Relaxed surfaces of CdZn3S4 (I-42m)

Miller indices refer to the conventional cell with roughly a = 5.5 Å, c = 10.9 Å. A slab's termination, or an adsorbate's site, needn't be the most stable one. Unless it was free, the lattice is the bulk crystal's, which may come from another functional.

A (102) slab (6 Cd, 24 S and 18 Zn atoms), relaxed in r2SCAN+rVV10:
48
Lattice="5.4754 0 0 0 15.4548 0 0 0 24.2427" pbc="T T F"
S 1.577 7.734 6.983
S 1.23 3.992 7.106
S 1.303 15.281 7.144
S 1.338 11.538 7.214
Cd 2.453 1.934 7.632
Zn 2.451 5.787 7.703
Zn 2.46 9.662 7.717
Zn 2.432 13.433 7.752
Cd 0.102 7.715 9.013
Zn 0.092 3.834 9.111
Zn 0.064 11.559 9.138
S 4.233 13.494 9.142
Zn 0.088 15.411 9.097
S 4.122 5.673 9.246
S 4.277 1.89 9.314
S 4.098 9.731 9.278
S 1.54 3.829 10.987
S 1.343 0.071 11.105
S 1.345 11.445 11.13
Zn 2.832 1.879 11.18
Zn 2.812 5.774 11.187
S 1.481 7.678 11.181
Zn 2.793 9.608 11.231
Cd 2.813 13.487 11.239
Cd 0.076 3.811 13.003
Zn 0.056 7.691 13.012
S 4.081 1.773 13.138
S 4.082 5.854 13.112
S 4.219 9.62 13.061
Zn 0.074 11.524 13.055
Zn 0.094 15.419 13.063
S 4.278 13.469 13.255
S 1.54 15.408 14.928
S 1.36 7.567 14.965
S 1.384 11.626 14.996
Zn 2.826 1.888 15.145
S 1.496 3.804 15.101
Zn 2.801 5.739 15.104
Zn 2.83 13.464 15.131
Cd 2.84 9.583 15.23
Zn 5.169 3.865 16.491
Zn 5.197 7.636 16.525
Zn 5.189 11.512 16.54
Cd 5.191 15.364 16.611
S 4.076 5.76 17.028
S 4.04 2.017 17.099
S 3.968 13.306 17.136
S 4.314 9.565 17.26

A (110) slab (3 Cd, 12 S and 9 Zn atoms), relaxed in r2SCAN+rVV10 with the first 8 atoms held:
24
Lattice="6.6875 0 0 -2.2044 6.3137 0 0 0 24.1685" pbc="T T F"
S 3.407 2.329 11.062
Zn 3.344 0 11.171
Zn -1.102 3.157 11.171
S -1.039 5.486 11.28
Zn 0 0 13.107
S -0.108 2.317 13.107
Cd 2.242 3.157 13.107
S 2.26 5.652 13.107
S -1.037 5.485 6.996
S 3.342 2.376 7.224
Zn 3.06 0.178 7.704
Zn 5.324 3.366 7.704
Zn 2.284 3.127 9.14
Cd -2.146 6.273 9.115
S 0.046 2.47 9.257
S 2.166 5.456 9.257
S -1.014 5.468 14.916
Zn -1.067 3.139 15.114
Zn 1.168 6.286 15.114
S 3.42 2.32 15.186
Cd 6.432 0.182 16.637
Zn 1.951 3.363 16.555
S -0.061 2.565 17.113
S 2.041 5.526 17.113

A (001) slab (3 Cd, 12 S and 9 Zn atoms), relaxed in r2SCAN+rVV10:
24
Lattice="5.4754 0 0 0 5.4754 0 0 0 30.7382" pbc="T T F"
Zn 0 2.738 8.185
S 4.065 1.156 8.366
S 1.41 4.319 8.366
Zn 0 0 9.853
Cd 2.738 2.738 9.865
S 1.278 1.292 11.319
S 4.198 4.183 11.319
Zn 2.738 0 12.612
Zn 0 2.738 12.631
S 4.021 1.449 13.924
S 1.455 4.027 13.924
Cd 0 0 15.369
Zn 2.738 2.738 15.369
S 1.455 1.449 16.814
S 4.021 4.027 16.814
Zn 2.738 0 18.127
Zn 0 2.738 18.107
S 4.198 1.292 19.419
S 1.278 4.183 19.419
Zn 0 0 20.885
Cd 2.738 2.738 20.874
S 1.41 1.156 22.372
S 4.065 4.319 22.372
Zn 0 2.738 22.554

A (110) slab (5 Cd, 20 S and 15 Zn atoms), relaxed in r2SCAN+rVV10 with the first 16 atoms held:
40
Lattice="6.6875 0 0 -2.2044 6.3137 0 0 0 31.9119" pbc="T T F"
Zn 0 0 13.107
S -0.108 2.317 13.107
Cd 2.242 3.157 13.107
S 2.26 5.652 13.107
S -1.039 5.486 14.933
Zn 3.344 0 15.043
Zn -1.102 3.157 15.043
S 3.407 2.329 15.152
Cd 0 0 16.978
S 0.018 2.495 16.978
Zn 2.242 3.157 16.978
S 2.133 5.474 16.978
S 3.407 2.329 18.805
Zn 3.344 0 18.914
Zn -1.102 3.157 18.914
S -1.039 5.486 19.024
S -1.049 5.493 6.977
S 3.327 2.386 7.197
Zn 3.043 0.191 7.694
Zn 5.306 3.378 7.694
Zn 2.258 3.145 9.102
Cd -2.173 6.292 9.08
S 0.025 2.486 9.253
S 2.144 5.471 9.253
S 3.39 2.341 11.013
Zn 3.337 0.009 11.189
Zn 5.575 3.161 11.189
S -1.058 5.5 11.243
Zn 6.678 0.007 20.836
S -0.138 2.328 20.881
Cd 2.237 3.16 20.854
S 2.239 5.677 20.881
S -1.039 5.486 22.668
Zn -1.095 3.161 22.885
Zn 1.138 6.306 22.885
S 3.394 2.339 22.951
Zn 1.922 3.384 24.316
Cd 6.407 0.2 24.388
S -0.086 2.581 24.878
S 2.018 5.545 24.878

A (102) slab (9 Cd, 36 S and 27 Zn atoms), relaxed in r2SCAN+rVV10 with the first 24 atoms held:
72
Lattice="5.4754 0 0 0 15.4548 0 0 0 30.0382" pbc="T T F"
S 4.184 9.619 12.986
S 4.029 1.782 13.094
Cd 0 3.816 13.087
S 4.029 5.849 13.08
Zn 0 7.679 13.087
Zn 0 11.543 13.087
Zn 0 15.407 13.087
S 4.184 13.467 13.189
S 1.446 15.406 14.917
Zn 2.738 1.876 15.019
Zn 2.738 5.739 15.019
S 1.292 7.569 15.026
Cd 2.738 9.603 15.019
S 1.292 11.637 15.012
Zn 2.738 13.467 15.019
S 1.446 3.8 15.121
S 4.184 5.739 16.849
S 4.029 1.969 16.944
Zn 0 3.799 16.951
Zn 0 7.663 16.951
Zn 0 11.527 16.951
S 4.029 13.357 16.958
Cd 0 15.391 16.951
S 4.184 9.587 17.053
S 1.477 7.73 6.993
S 1.143 3.993 7.119
S 1.218 15.286 7.134
S 1.257 11.54 7.201
Cd 2.37 1.936 7.624
Zn 2.369 5.788 7.7
Zn 2.376 9.661 7.693
Zn 2.353 13.436 7.722
Cd 0.031 7.711 9.048
Zn 0.016 3.833 9.133
Zn 5.465 11.559 9.133
S 4.16 13.496 9.105
Zn 0.011 15.417 9.095
S 4.041 5.671 9.24
S 4.021 9.731 9.246
S 4.193 1.892 9.303
S 1.443 3.832 11.022
S 1.252 0.077 11.108
S 1.26 11.442 11.132
Zn 2.739 1.886 11.157
Zn 2.729 5.768 11.169
S 1.407 7.675 11.216
Zn 2.714 9.608 11.186
Cd 2.715 13.491 11.174
S 1.407 11.531 18.822
Zn 2.739 1.865 18.881
S 1.252 3.675 18.93
Cd 2.715 5.715 18.864
S 1.26 7.764 18.906
Zn 2.714 9.599 18.852
Zn 2.729 13.438 18.869
S 1.443 15.374 19.016
S 4.193 1.859 20.735
S 4.021 9.475 20.793
S 4.041 13.535 20.799
Zn 0.011 3.789 20.943
S 4.16 5.711 20.933
Zn 5.465 7.647 20.906
Zn 0.016 15.373 20.905
Cd 0.031 11.495 20.99
Zn 2.353 5.77 22.316
Zn 2.376 9.545 22.345
Zn 2.369 13.418 22.338
Cd 2.37 1.816 22.414
S 1.257 7.667 22.837
S 1.218 3.92 22.904
S 1.143 15.213 22.919
S 1.477 11.476 23.045
